Relaxed structures from a DFT study of interstitial H in amorphous In-Ga-Zn oxide (In:Ga:Zn = 2:1:2)

They can include metastable forms and reference structures, such as a clean host or a free molecule. Learned potentials proposed many of the starting structures, and made any amorphous part.

A periodic cell (Ga14HIn28O91Zn28, charge +1), relaxed in r2SCAN:
162
Lattice="12.618 0 0 0 12.618 0 0 0 12.618" pbc="T T T"
Zn 5.835 4.302 0.106
In 1.686 9.409 0.118
Ga 6.851 7.219 0.261
O 4.378 3.194 0.719
O 7.641 3.667 0.728
O 9.539 9.841 0.727
In 9.45 4.901 0.754
O 11.356 5.878 0.765
In 10.782 7.96 0.76
O 2.971 7.895 0.879
O 12.279 12.566 0.944
O 5.636 6.021 1.069
Zn 5.287 1.618 1.223
O 6.604 8.804 1.151
O 12.404 9.325 1.232
Ga 8.322 0.467 1.434
O 1.369 5.133 1.426
O 7.203 11.557 1.386
In 10.983 11.169 1.638
O 1.834 1.96 1.652
Zn 2.797 3.683 1.748
Ga 7.966 9.897 1.745
In 4.249 9.367 1.823
Zn 12.42 1.577 2.069
O 2.251 10.504 2.09
O 7.02 1.531 2.192
Zn 12.288 4.827 2.334
Zn 2.427 6.589 2.337
O 11.351 3.122 2.368
O 9.72 0.054 2.493
O 4.436 0.462 2.529
In 2.279 0.01 2.61
Ga 7.575 3.311 2.664
O 8.808 4.93 2.734
O 10.262 7.692 2.745
Zn 6.005 11.927 2.954
O 3.437 4.928 3.15
Zn 5.355 5.608 3.151
In 0.751 9.454 3.194
O 4.042 7.727 3.292
O 5.318 10.15 3.404
O 8.527 9.767 3.461
O 0.498 0.497 3.611
O 1.181 7.445 3.641
O 11.506 10.498 3.618
Ga 9.707 6.206 3.657
O 6.202 3.9 3.755
O 11.32 5.387 4.048
O 8.627 2.575 4.139
Zn 10.505 3.288 4.067
Zn 8.949 0.625 4.215
Zn 4.451 1.398 4.239
O 6.344 6.841 4.305
Ga 5.447 8.511 4.38
In 10.248 8.979 4.414
O 7.3 12.088 4.525
O 3.1 12.517 4.696
Ga 2.874 4.364 4.811
Zn 2.92 7.493 4.974
O 1.244 10.323 5.037
Ga 7.822 10.394 5.031
In 12.081 12.067 5.04
O 1.077 4.468 5.14
O 9.21 7.107 5.221
O 3.238 2.628 5.268
In 0.088 6.452 5.252
O 10.227 0.361 5.602
In 7.127 3.213 5.601
O 6.772 9.091 5.65
O 5.686 1.617 5.702
Zn 2.06 1.023 5.841
Ga 7.467 6.767 5.763
O 4.131 8.823 5.771
In 3.221 10.729 5.753
O 3.602 5.707 5.869
O 11.568 8.279 5.911
O 10.787 3.312 5.992
O 9.349 10.049 6.111
Zn 6.264 12.465 6.157
O 8.09 4.992 6.32
O 1.57 7.454 6.415
O 0.265 1.1 6.496
In 0.164 3.399 6.674
In 0.601 9.325 6.857
O 4.954 11.234 6.856
In 10.048 5.128 7.002
Zn 5.118 5.665 7.042
O 11.882 11.118 7.033
Zn 9.603 11.794 7.032
O 12.138 5.49 7.143
Zn 9.963 2.011 7.2
In 4.367 2.505 7.208
O 6.407 7.082 7.243
Zn 5.496 9.22 7.156
O 8.017 2.16 7.341
O 5.891 3.938 7.411
Zn 2.527 6.102 7.518
O 7.629 11.98 7.476
O 2.194 10.42 7.622
O 2.985 0.935 7.659
In 10.233 8.748 7.668
Ga 12.201 0.097 7.976
O 2.844 3.751 8.118
O 10.395 0.438 8.431
O 10.156 6.774 8.382
Zn 4.338 12.258 8.351
Ga 7.395 0.93 8.63
O 0.035 2.753 8.63
O 9.841 3.766 8.629
O 5.514 1.194 8.717
In 7.677 3.972 8.722
Ga 12.198 6.518 8.73
O 12.224 8.481 8.668
O 4.255 6.277 8.814
Zn 7.53 10.566 8.886
O 6.015 9.25 9.015
O 1.425 6.293 9.064
In 1.854 1.933 9.164
O 9.119 9.585 9.167
In 6.162 7.089 9.374
O 0.765 12.615 9.382
In 2.054 10.79 9.602
O 7.751 5.826 9.69
In 3.596 4.573 9.941
O 8.036 12.335 9.957
O 7.461 2.354 10.067
O 3.991 11.477 10.058
In 11.394 3.394 10.244
O 11.687 5.612 10.307
O 2.992 8.889 10.259
Ga 9.813 0.206 10.395
Ga 2.19 7.292 10.378
In 9.621 6.27 10.507
In 5.331 2.13 10.648
O 3.214 2.523 10.618
Zn 12.155 8.894 10.594
O 5.509 4.216 10.775
In 4.914 9.63 10.814
O 11.084 1.426 10.934
Zn 9.472 9.838 11.103
O 10.675 11.357 11.078
O 0.705 10.395 11.154
O 10.502 8.142 11.282
O 2.814 5.835 11.413
O 5.633 7.576 11.417
O 6.986 10.252 11.437
O 0.588 3.489 11.504
O 9.706 4.135 11.454
In 12.527 12.459 11.499
O 0.784 7.634 11.599
Zn 8.458 2.65 11.74
O 1.962 0.336 11.837
Zn 7.069 12.195 11.765
Zn 3.704 12.228 11.937
O 5.42 0.611 12.068
In 0.508 5.498 12.092
O 8.603 0.792 12.28
Zn 1.888 2.228 12.272
H 6.867 9.801 12.302
Zn 4.14 6.663 12.535
O 8.576 6.703 12.557
O 3.929 10.346 12.576

A periodic cell (Ga14HIn28O91Zn28, charge +1), relaxed in HSE06:
162
Lattice="12.618 0 0 0 12.618 0 0 0 12.618" pbc="T T T"
Zn 5.837 4.298 0.131
In 1.677 9.408 0.114
Ga 6.845 7.226 0.225
O 9.583 9.856 0.714
O 4.391 3.198 0.768
O 7.648 3.672 0.754
In 9.429 4.934 0.757
O 11.351 5.886 0.764
In 10.815 7.969 0.754
O 2.951 7.898 0.879
O 12.237 12.569 0.917
O 5.635 6.038 1.052
O 6.648 8.817 1.09
Zn 5.286 1.606 1.244
O 12.43 9.32 1.24
Ga 8.331 0.465 1.437
O 1.372 5.136 1.427
O 7.224 11.556 1.379
O 1.851 1.938 1.671
Ga 7.994 9.894 1.707
In 10.991 11.173 1.657
Zn 2.798 3.681 1.774
In 4.192 9.382 1.823
Zn 12.433 1.559 2.071
O 2.246 10.522 2.115
O 7.035 1.525 2.204
Zn 12.279 4.824 2.326
O 11.391 3.11 2.406
Zn 2.409 6.593 2.353
O 9.721 0.044 2.498
O 4.444 0.459 2.571
In 2.297 0.012 2.657
Ga 7.588 3.301 2.679
O 8.857 4.905 2.747
O 10.27 7.692 2.722
Zn 6.018 11.907 2.939
Zn 5.352 5.583 3.148
O 3.423 4.928 3.186
In 0.76 9.453 3.201
O 3.993 7.758 3.291
O 5.337 10.123 3.343
O 8.55 9.782 3.427
O 0.49 0.451 3.603
O 11.517 10.489 3.618
Ga 9.717 6.218 3.655
O 1.158 7.449 3.656
O 6.227 3.898 3.768
Zn 10.489 3.325 4.066
O 11.324 5.401 4.058
Zn 8.925 0.604 4.2
O 8.629 2.56 4.162
Zn 4.46 1.401 4.279
O 6.303 6.847 4.292
Ga 5.418 8.516 4.359
In 10.25 8.976 4.39
O 7.289 12.064 4.532
O 3.087 12.525 4.73
Ga 2.873 4.375 4.852
Zn 2.907 7.507 4.985
O 1.244 10.312 5.04
Ga 7.826 10.367 4.996
In 12.085 12.054 5.038
O 1.083 4.471 5.2
O 9.173 7.165 5.161
O 3.259 2.644 5.3
In 0.078 6.448 5.267
O 10.206 0.321 5.597
In 7.144 3.226 5.618
O 6.751 9.094 5.614
O 5.71 1.624 5.731
Ga 7.456 6.778 5.724
O 4.116 8.854 5.756
In 3.195 10.741 5.786
Zn 2.071 1.057 5.877
O 3.607 5.721 5.893
O 11.553 8.278 5.901
O 10.773 3.308 6.014
O 9.338 10.021 6.093
O 8.122 5.015 6.228
Zn 6.278 12.456 6.17
O 1.551 7.459 6.417
O 0.257 1.114 6.498
In 0.13 3.411 6.699
In 0.582 9.318 6.846
O 4.939 11.245 6.86
Zn 9.939 1.862 7.001
O 11.889 11.123 7.006
In 10.014 5.09 7.054
O 12.094 5.494 7.141
Zn 5.137 5.653 7.053
Zn 5.501 9.235 7.134
Zn 9.607 11.726 7.054
In 4.401 2.507 7.23
O 6.424 7.079 7.225
O 8.051 2.177 7.367
O 5.937 3.937 7.424
Zn 2.55 6.15 7.533
O 7.633 11.987 7.498
In 10.216 8.71 7.64
O 2.152 10.423 7.623
O 2.999 0.953 7.676
Ga 12.219 0.085 7.966
O 2.913 3.734 8.154
O 10.414 0.423 8.399
O 10.131 6.775 8.382
Zn 4.343 12.268 8.362
Ga 7.409 0.939 8.639
O 12.207 8.466 8.646
O 5.528 1.197 8.734
O 0.076 2.803 8.652
O 9.803 3.871 8.732
Ga 12.19 6.508 8.724
In 7.668 3.96 8.789
O 4.274 6.27 8.816
Zn 7.525 10.57 8.928
O 6.009 9.249 9.001
O 1.417 6.298 9.055
O 9.159 9.634 9.122
In 1.871 1.946 9.168
O 0.775 0.003 9.367
In 6.164 7.11 9.352
In 2.04 10.783 9.597
O 7.729 5.84 9.693
In 3.627 4.571 9.954
O 8.063 12.353 9.961
O 7.451 2.344 10.097
O 3.963 11.465 10.05
O 2.983 8.871 10.212
Ga 9.846 0.21 10.331
In 11.398 3.4 10.256
O 11.688 5.617 10.308
Ga 2.19 7.276 10.375
In 9.618 6.225 10.492
O 3.209 2.523 10.635
Zn 12.185 8.85 10.575
In 5.319 2.118 10.662
O 5.51 4.185 10.796
In 4.876 9.621 10.797
O 11.089 1.429 10.902
Zn 9.582 9.832 11.045
O 10.712 11.377 11.021
O 0.71 10.378 11.144
O 10.519 8.118 11.281
O 2.826 5.832 11.399
O 5.621 7.583 11.391
O 6.861 10.303 11.417
O 0.564 3.498 11.538
O 9.722 4.133 11.493
In 12.527 12.46 11.489
O 0.796 7.616 11.602
O 1.939 0.339 11.825
Zn 8.474 2.647 11.764
Zn 7.075 12.221 11.771
Zn 3.681 12.218 11.924
O 5.395 0.613 12.077
In 0.499 5.495 12.104
O 8.603 0.797 12.299
Zn 1.873 2.223 12.283
H 6.814 9.829 12.274
Zn 4.136 6.686 12.527
O 8.559 6.685 12.519
O 3.857 10.322 12.562

A periodic cell (Ga14HIn28O91Zn28, charge -1), relaxed in r2SCAN:
162
Lattice="12.618 0 0 0 12.618 0 0 0 12.618" pbc="T T T"
O 4.038 10.39 0.001
Zn 5.841 4.325 0.131
O 8.742 6.609 0.118
In 1.672 9.385 0.101
O 4.386 3.177 0.735
In 10.675 7.927 0.692
O 9.474 9.838 0.728
O 7.654 3.686 0.785
In 9.638 4.716 0.836
O 11.432 5.885 0.771
O 2.979 7.894 0.867
O 12.255 12.562 0.968
Zn 5.272 1.579 1.21
O 5.625 5.976 1.18
Ga 7.198 7.017 1.155
O 6.485 8.734 1.24
O 12.343 9.317 1.184
O 1.401 5.124 1.447
O 7.09 11.563 1.393
Ga 8.246 0.44 1.493
Ga 7.843 9.901 1.64
In 10.939 11.146 1.603
O 1.799 1.964 1.667
Zn 2.804 3.668 1.75
In 4.298 9.327 1.804
O 2.201 10.489 2.042
Zn 12.388 1.597 2.066
O 6.954 1.512 2.251
O 11.336 3.174 2.292
Zn 2.459 6.585 2.323
Zn 12.327 4.886 2.385
O 4.38 0.453 2.524
O 9.667 12.617 2.52
H 7.864 6.856 2.597
In 2.221 12.605 2.582
Ga 7.571 3.256 2.689
O 10.42 7.678 2.744
O 9.021 4.676 2.849
Zn 5.911 11.878 2.98
In 0.714 9.411 3.146
O 3.416 4.878 3.189
Zn 5.307 5.542 3.208
O 4.002 7.705 3.299
O 8.465 9.727 3.366
O 5.168 10.148 3.507
O 0.45 0.508 3.62
Ga 9.638 6.245 3.586
O 1.17 7.409 3.633
O 11.501 10.503 3.591
O 6.24 3.895 3.788
Zn 10.408 3.389 4.003
O 11.284 5.416 4.055
O 8.599 2.468 4.192
Zn 8.908 0.531 4.251
Zn 4.428 1.354 4.256
Ga 5.371 8.463 4.435
In 10.221 8.987 4.353
O 6.141 6.729 4.516
O 7.241 12.031 4.521
O 3.055 12.493 4.679
Ga 2.828 4.335 4.841
Zn 2.872 7.464 4.976
O 1.264 10.246 4.995
Ga 7.79 10.328 4.959
In 12.03 12.047 5.027
O 1.026 4.437 5.127
O 9.136 7.133 5.147
O 3.224 2.604 5.289
In 0.045 6.448 5.255
In 7.128 3.198 5.624
O 6.748 9.04 5.637
O 10.145 0.225 5.673
O 5.679 1.588 5.709
In 3.224 10.69 5.717
Ga 7.451 6.762 5.809
O 4.093 8.761 5.837
Zn 2.058 0.996 5.853
O 3.539 5.681 5.896
O 11.545 8.276 5.878
O 10.768 3.284 5.967
O 9.328 10.03 6.002
Zn 6.282 12.437 6.186
O 8.117 4.985 6.344
O 1.529 7.432 6.423
O 0.258 1.095 6.488
In 0.134 3.381 6.68
In 0.6 9.312 6.847
O 4.931 11.217 6.835
Zn 9.949 1.799 6.943
In 10.063 5.081 7.043
Zn 5.109 5.685 7.007
O 11.942 11.093 6.99
In 4.375 2.497 7.221
O 12.135 5.488 7.173
Zn 5.501 9.22 7.181
O 6.439 7.043 7.323
Zn 9.551 11.588 7.263
O 8.072 2.191 7.352
O 5.895 3.944 7.378
Zn 2.518 6.146 7.555
In 10.223 8.709 7.602
O 2.198 10.401 7.611
O 7.56 11.998 7.567
O 3.003 0.904 7.653
Ga 12.277 0.041 7.958
O 2.848 3.705 8.148
O 10.501 0.432 8.392
O 10.12 6.787 8.384
Zn 4.386 12.244 8.361
Ga 7.408 0.997 8.642
O 0.065 2.778 8.642
O 5.514 1.225 8.732
O 9.841 3.868 8.734
In 7.695 4.028 8.704
O 12.215 8.479 8.663
O 4.206 6.236 8.777
Ga 12.179 6.535 8.768
O 9.349 10.057 8.851
O 6.014 9.22 9.005
O 1.413 6.305 9.11
Zn 7.491 10.585 9.079
In 1.872 1.914 9.152
In 6.09 7.061 9.443
O 0.828 12.589 9.379
In 2.144 10.733 9.61
O 7.73 5.832 9.749
In 3.521 4.592 9.975
O 8.196 12.575 9.956
O 7.398 2.472 10.083
O 4.064 11.46 10.071
Ga 9.981 0.196 10.274
In 11.414 3.396 10.252
O 11.661 5.638 10.345
Ga 2.184 7.335 10.416
O 3.025 8.914 10.361
O 3.19 2.513 10.643
In 9.586 6.23 10.574
Zn 12.049 8.99 10.582
In 5.317 2.182 10.666
O 5.426 4.275 10.825
O 11.194 1.404 10.935
In 5.126 9.638 10.945
Zn 9.269 9.945 11.149
O 0.725 10.401 11.135
O 7.252 10.36 11.138
O 10.701 11.328 11.098
O 10.357 8.231 11.195
O 5.537 7.613 11.356
O 0.608 3.516 11.514
O 9.746 4.054 11.507
O 2.805 5.879 11.46
In 12.58 12.426 11.53
O 0.723 7.668 11.582
Zn 7.148 12.203 11.71
Zn 8.42 2.629 11.751
O 1.997 0.313 11.922
Zn 3.758 12.223 11.93
O 5.468 0.629 12.044
In 0.547 5.526 12.109
Zn 1.882 2.223 12.28
O 8.574 0.828 12.386
Zn 4.275 6.747 12.5

A periodic cell (Ga14HIn28O91Zn28, charge -1), relaxed in HSE06:
162
Lattice="12.618 0 0 0 12.618 0 0 0 12.618" pbc="T T T"
O 8.706 6.638 0.072
In 1.636 9.369 0.112
Zn 5.816 4.318 0.15
In 10.685 7.931 0.685
O 9.49 9.85 0.729
O 4.383 3.165 0.77
O 7.64 3.701 0.792
In 9.556 4.8 0.798
O 11.403 5.879 0.77
O 2.961 7.906 0.855
O 12.212 12.545 0.94
Ga 7.166 7.023 1.127
Zn 5.285 1.568 1.224
O 5.591 5.989 1.158
O 6.495 8.743 1.211
O 12.345 9.303 1.204
O 1.396 5.127 1.447
O 7.105 11.565 1.391
Ga 8.257 0.436 1.494
Ga 7.848 9.901 1.629
In 10.941 11.137 1.635
O 1.83 1.92 1.679
Zn 2.797 3.656 1.78
In 4.292 9.319 1.781
O 2.198 10.492 2.037
Zn 12.428 1.547 2.077
O 6.984 1.523 2.252
Zn 2.445 6.587 2.328
O 11.419 3.117 2.393
Zn 12.31 4.848 2.37
O 9.665 12.6 2.528
O 4.402 0.454 2.561
H 7.826 6.799 2.56
In 2.265 12.584 2.629
Ga 7.592 3.264 2.699
O 10.384 7.667 2.719
O 9.06 4.664 2.825
Zn 5.925 11.86 2.974
O 3.401 4.872 3.218
Zn 5.301 5.534 3.205
In 0.732 9.414 3.156
O 3.984 7.717 3.285
O 8.479 9.732 3.347
O 5.193 10.123 3.456
O 0.472 0.43 3.617
Ga 9.666 6.223 3.591
O 1.162 7.416 3.644
O 11.511 10.477 3.599
O 6.269 3.906 3.798
Zn 10.431 3.372 4.03
O 11.302 5.423 4.067
Zn 8.893 0.532 4.245
O 8.607 2.475 4.212
Zn 4.44 1.367 4.287
In 10.218 8.967 4.334
Ga 5.359 8.47 4.416
O 6.131 6.744 4.496
O 7.238 12.018 4.528
O 3.068 12.491 4.711
Ga 2.831 4.348 4.879
Ga 7.799 10.315 4.936
Zn 2.866 7.481 4.971
O 1.287 10.222 4.999
In 12.017 12.037 5.02
O 9.118 7.146 5.108
O 1.038 4.444 5.194
O 3.244 2.619 5.312
In 0.047 6.445 5.268
In 7.145 3.209 5.636
O 6.739 9.048 5.613
O 10.146 0.212 5.655
O 5.7 1.6 5.732
Ga 7.444 6.762 5.78
O 4.089 8.784 5.819
In 3.207 10.697 5.761
Zn 2.07 1.02 5.87
O 3.548 5.7 5.911
O 11.537 8.272 5.869
O 10.765 3.291 6.006
O 9.333 10.018 5.974
Zn 6.284 12.432 6.19
O 8.132 4.999 6.303
O 1.518 7.445 6.419
O 0.265 1.123 6.494
In 0.115 3.398 6.715
In 0.587 9.31 6.835
O 4.924 11.222 6.845
Zn 9.944 1.775 6.92
Zn 5.122 5.672 7.019
O 11.966 11.102 6.957
In 10.041 5.073 7.076
In 4.398 2.496 7.237
O 12.101 5.502 7.177
Zn 5.513 9.226 7.162
O 6.448 7.045 7.304
Zn 9.544 11.573 7.251
O 8.086 2.206 7.375
O 5.923 3.939 7.39
Zn 2.545 6.218 7.565
In 10.217 8.699 7.576
O 2.173 10.388 7.626
O 7.559 12.014 7.576
O 3.015 0.914 7.663
Ga 12.297 0.036 7.937
O 2.894 3.684 8.173
O 10.522 0.424 8.361
O 10.098 6.8 8.378
Zn 4.388 12.251 8.371
Ga 7.41 1.006 8.65
O 12.198 8.482 8.65
O 5.518 1.229 8.747
O 0.096 2.82 8.674
In 7.685 4.019 8.744
O 9.821 3.912 8.781
O 4.223 6.233 8.777
Ga 12.175 6.541 8.765
O 9.354 10.061 8.795
O 6.015 9.222 8.996
O 1.407 6.329 9.098
Zn 7.505 10.582 9.077
In 1.882 1.911 9.151
In 6.096 7.079 9.423
O 0.834 12.584 9.36
In 2.139 10.722 9.617
O 7.719 5.842 9.74
In 3.529 4.596 9.974
O 8.219 12.596 9.953
O 7.378 2.472 10.104
O 4.05 11.445 10.066
Ga 10.009 0.18 10.223
In 11.417 3.399 10.278
O 11.65 5.647 10.337
Ga 2.156 7.338 10.426
O 3.01 8.905 10.353
In 9.585 6.237 10.536
O 3.175 2.518 10.65
Zn 12.025 9.013 10.563
In 5.296 2.178 10.673
O 5.406 4.254 10.838
O 11.201 1.391 10.905
In 5.121 9.639 10.931
O 10.723 11.307 11.031
O 0.732 10.394 11.142
O 7.255 10.377 11.121
O 10.35 8.233 11.201
Zn 9.266 9.955 11.18
O 5.524 7.625 11.324
O 2.79 5.877 11.441
O 9.746 4.055 11.52
In 12.574 12.417 11.521
O 0.575 3.525 11.558
O 0.701 7.659 11.59
Zn 7.154 12.222 11.703
Zn 8.424 2.626 11.762
O 1.978 0.313 11.887
Zn 3.741 12.212 11.922
O 5.454 0.634 12.042
In 0.528 5.526 12.124
Zn 1.872 2.215 12.285
O 8.572 0.83 12.396
Zn 4.258 6.764 12.47
O 4.061 10.387 12.611

A periodic cell (Ga14HIn28O91Zn28, charge +1), relaxed in r2SCAN:
162
Lattice="12.618 0 0 0 12.618 0 0 0 12.618" pbc="T T T"
O 8.616 6.643 0.002
Zn 5.801 4.259 0.122
In 1.44 9.258 0.104
O 4.721 10.621 0.19
Ga 6.878 7.153 0.326
In 10.675 7.933 0.65
O 4.301 3.173 0.709
O 9.448 9.877 0.723
O 7.619 3.611 0.76
In 9.495 4.799 0.805
O 11.341 5.884 0.755
O 2.971 7.961 0.84
H 6.148 11.192 0.826
O 12.182 12.598 0.953
O 5.608 5.964 1.078
Zn 5.24 1.611 1.19
O 12.258 9.316 1.251
Ga 8.156 0.438 1.439
O 6.563 8.607 1.379
O 6.952 11.425 1.416
O 1.364 5.17 1.451
In 10.911 11.175 1.642
O 1.766 2.024 1.682
Ga 7.897 9.765 1.735
Zn 2.764 3.713 1.788
In 4.214 9.38 1.834
O 2.202 10.489 1.935
Zn 12.387 1.635 2.06
O 6.904 1.472 2.263
O 11.29 3.181 2.316
Zn 12.282 4.881 2.349
Zn 2.441 6.614 2.334
In 2.224 0.024 2.51
O 4.367 0.474 2.499
O 9.507 12.525 2.491
Ga 7.54 3.266 2.672
O 10.141 7.692 2.659
O 8.815 4.873 2.78
Zn 5.351 5.591 3.147
Zn 5.842 11.936 3.145
O 3.433 4.936 3.179
In 0.746 9.474 3.178
O 4.01 7.722 3.284
O 8.493 9.814 3.427
O 5.159 10.166 3.514
O 0.459 0.489 3.569
Ga 9.665 6.227 3.644
O 1.156 7.459 3.611
O 11.517 10.526 3.601
O 6.188 3.879 3.765
Zn 10.448 3.361 4.034
O 11.296 5.428 4.037
O 8.617 2.521 4.129
Zn 8.899 0.564 4.232
Zn 4.42 1.424 4.227
O 6.307 6.811 4.335
In 10.239 8.989 4.313
Ga 5.423 8.486 4.402
O 7.237 12.064 4.551
O 3.097 12.504 4.659
Ga 2.862 4.388 4.843
Zn 2.899 7.505 4.955
O 1.303 10.302 5.009
Ga 7.818 10.38 5.032
In 12.064 12.083 5.027
O 1.056 4.484 5.125
O 9.19 7.15 5.198
O 3.241 2.648 5.284
In 0.076 6.467 5.251
O 10.166 0.258 5.627
In 7.136 3.214 5.6
O 5.691 1.604 5.687
O 6.776 9.066 5.652
In 3.26 10.71 5.738
Zn 2.098 1.01 5.823
Ga 7.468 6.766 5.77
O 11.585 8.298 5.82
O 4.137 8.774 5.814
O 3.579 5.728 5.902
O 10.806 3.309 5.971
O 9.391 10.051 5.983
Zn 6.259 12.459 6.215
O 8.133 4.99 6.301
O 1.556 7.49 6.391
O 0.309 1.141 6.467
In 0.177 3.433 6.688
In 0.608 9.349 6.845
Zn 9.991 1.81 6.916
O 4.95 11.208 6.885
In 10.079 5.091 7.04
Zn 5.123 5.648 7.029
O 12.006 11.149 6.985
In 4.397 2.489 7.205
O 12.152 5.535 7.177
Zn 5.515 9.205 7.181
Zn 9.635 11.593 7.239
O 8.108 2.193 7.309
O 6.433 7.039 7.268
O 5.923 3.929 7.397
In 10.2 8.672 7.505
O 7.602 11.968 7.526
O 3.026 0.903 7.646
Zn 2.581 6.308 7.557
O 2.252 10.343 7.664
Ga 12.373 0.091 7.949
O 2.882 3.708 8.148
O 10.58 0.45 8.342
O 10.121 6.795 8.374
Zn 4.373 12.239 8.398
Ga 7.454 0.988 8.579
O 0.071 2.773 8.633
O 12.172 8.549 8.639
O 5.557 1.191 8.704
O 9.853 3.883 8.736
In 7.72 4.01 8.701
O 4.242 6.276 8.803
Ga 12.197 6.599 8.777
O 9.408 10.047 8.789
O 6.023 9.174 9.035
Zn 7.553 10.542 9.007
In 1.898 1.949 9.128
O 1.439 6.429 9.085
In 6.13 7.048 9.405
O 0.89 12.609 9.415
O 7.739 5.827 9.745
In 2.172 10.699 9.654
O 8.304 12.58 9.87
In 3.53 4.599 9.958
O 7.427 2.443 10.062
O 4.082 11.443 10.129
Ga 10.091 0.142 10.173
In 11.425 3.379 10.253
O 11.68 5.627 10.313
Zn 11.711 9.445 10.35
In 9.624 6.24 10.51
Ga 2.133 7.367 10.485
In 5.339 2.194 10.604
O 3.21 2.486 10.639
O 3.066 8.926 10.61
O 5.437 4.281 10.801
O 11.225 1.359 10.93
In 5.183 9.67 10.962
O 10.773 11.218 10.966
O 0.71 10.411 11.129
O 7.274 10.414 11.095
O 10.317 8.267 11.179
Zn 9.188 9.952 11.249
O 2.799 5.866 11.439
O 0.628 3.486 11.509
O 9.752 4.054 11.51
O 5.705 7.577 11.473
Zn 7.184 12.32 11.475
O 0.67 7.59 11.636
In 0.048 12.463 11.562
Zn 8.472 2.596 11.721
O 5.547 0.682 12.016
Zn 3.844 12.219 11.993
O 2.08 0.261 12.133
In 0.492 5.488 12.111
Zn 1.98 2.236 12.297
O 8.577 0.777 12.362
Zn 4.158 6.695 12.527

A periodic cell (Ga14HIn28O91Zn28, charge +1), relaxed in HSE06:
162
Lattice="12.618 0 0 0 12.618 0 0 0 12.618" pbc="T T T"
Zn 5.792 4.26 0.138
In 1.425 9.247 0.085
O 4.7 10.601 0.172
Ga 6.863 7.159 0.296
In 10.716 7.936 0.644
O 4.314 3.164 0.741
O 9.475 9.883 0.739
O 7.617 3.618 0.772
In 9.451 4.846 0.777
O 11.326 5.879 0.753
O 2.952 7.978 0.836
H 6.176 11.186 0.822
O 12.151 12.587 0.917
O 5.595 5.98 1.057
Zn 5.248 1.594 1.207
O 6.589 8.608 1.347
O 12.281 9.31 1.256
Ga 8.171 0.431 1.438
O 6.968 11.417 1.405
O 1.366 5.16 1.454
O 1.806 1.966 1.688
Ga 7.911 9.752 1.727
In 10.925 11.174 1.661
Zn 2.765 3.695 1.805
In 4.182 9.393 1.826
O 2.204 10.508 1.954
Zn 12.422 1.596 2.055
O 6.931 1.47 2.26
Zn 12.272 4.856 2.344
Zn 2.425 6.613 2.346
O 11.355 3.138 2.381
O 9.512 12.513 2.491
In 2.264 0.007 2.603
O 4.389 0.477 2.55
O 10.149 7.691 2.636
Ga 7.559 3.264 2.679
O 8.852 4.863 2.765
Zn 5.345 5.574 3.146
Zn 5.861 11.917 3.14
O 3.421 4.925 3.204
In 0.764 9.471 3.178
O 3.976 7.744 3.278
O 8.511 9.819 3.412
O 5.188 10.144 3.464
O 0.461 0.432 3.566
Ga 9.681 6.228 3.631
O 1.141 7.462 3.621
O 11.532 10.508 3.599
O 6.214 3.879 3.772
O 11.303 5.437 4.043
O 8.622 2.521 4.142
Zn 10.458 3.36 4.052
Zn 8.889 0.561 4.222
Zn 4.437 1.443 4.265
O 6.277 6.818 4.325
In 10.243 8.981 4.294
Ga 5.402 8.491 4.386
O 7.236 12.049 4.56
O 3.097 12.509 4.704
Ga 2.861 4.399 4.877
Zn 2.888 7.522 4.962
O 1.323 10.272 5.009
Ga 7.825 10.363 5.011
In 12.049 12.076 5.02
O 9.166 7.182 5.145
O 1.062 4.489 5.183
O 3.26 2.665 5.312
In 0.069 6.464 5.26
O 10.166 0.246 5.611
In 7.155 3.226 5.612
O 6.763 9.071 5.626
O 5.712 1.618 5.717
Ga 7.462 6.771 5.735
O 11.575 8.294 5.808
O 4.129 8.8 5.802
In 3.235 10.716 5.785
Zn 2.111 1.043 5.861
O 3.584 5.742 5.917
O 10.795 3.313 6.001
O 9.392 10.039 5.959
O 8.155 5.008 6.232
Zn 6.263 12.453 6.22
O 1.54 7.49 6.393
O 0.309 1.167 6.475
In 0.148 3.447 6.714
In 0.594 9.341 6.833
Zn 9.981 1.787 6.897
O 4.938 11.217 6.892
Zn 5.135 5.647 7.037
O 12.025 11.155 6.95
In 10.049 5.079 7.071
In 4.422 2.498 7.228
O 12.112 5.545 7.177
O 6.45 7.041 7.249
Zn 5.525 9.219 7.164
Zn 9.626 11.578 7.229
O 8.115 2.206 7.331
O 5.955 3.935 7.409
In 10.19 8.657 7.473
O 7.6 11.979 7.535
Zn 2.59 6.333 7.566
O 3.038 0.924 7.667
O 2.219 10.335 7.678
Ga 12.38 0.084 7.928
O 2.93 3.703 8.173
O 10.59 0.44 8.32
O 10.092 6.805 8.363
Zn 4.375 12.249 8.409
Ga 7.452 0.992 8.584
O 12.149 8.546 8.616
O 5.559 1.198 8.722
O 0.103 2.826 8.661
O 9.427 10.047 8.741
O 9.826 3.914 8.776
In 7.703 3.997 8.757
O 4.261 6.279 8.803
Ga 12.185 6.601 8.772
O 6.029 9.179 9.027
Zn 7.58 10.541 9.018
In 1.904 1.953 9.135
O 1.426 6.45 9.076
In 6.14 7.07 9.379
O 0.885 12.609 9.387
O 7.729 5.839 9.736
In 2.159 10.695 9.66
O 8.31 12.59 9.867
In 3.562 4.605 9.961
Ga 10.097 0.143 10.143
O 7.412 2.431 10.087
O 4.07 11.418 10.117
In 11.425 3.387 10.273
O 11.661 5.638 10.307
Zn 11.662 9.47 10.301
In 9.617 6.252 10.489
Ga 2.116 7.357 10.489
In 5.321 2.183 10.62
O 3.202 2.504 10.643
O 3.043 8.919 10.608
O 5.441 4.253 10.81
O 11.229 1.353 10.899
In 5.177 9.668 10.95
O 10.763 11.221 10.937
O 0.694 10.395 11.116
O 7.274 10.421 11.088
O 10.311 8.272 11.192
Zn 9.186 9.966 11.305
O 2.807 5.864 11.419
O 5.698 7.589 11.445
O 0.593 3.492 11.55
O 9.755 4.048 11.525
Zn 7.183 12.331 11.47
In 0.033 12.453 11.541
Zn 8.471 2.594 11.74
O 0.671 7.559 11.659
O 2.057 0.267 12.019
O 5.527 0.675 12.018
Zn 3.823 12.201 11.978
In 0.481 5.48 12.128
Zn 1.966 2.219 12.295
O 8.572 0.773 12.365
Zn 4.147 6.726 12.509
O 8.591 6.641 12.575
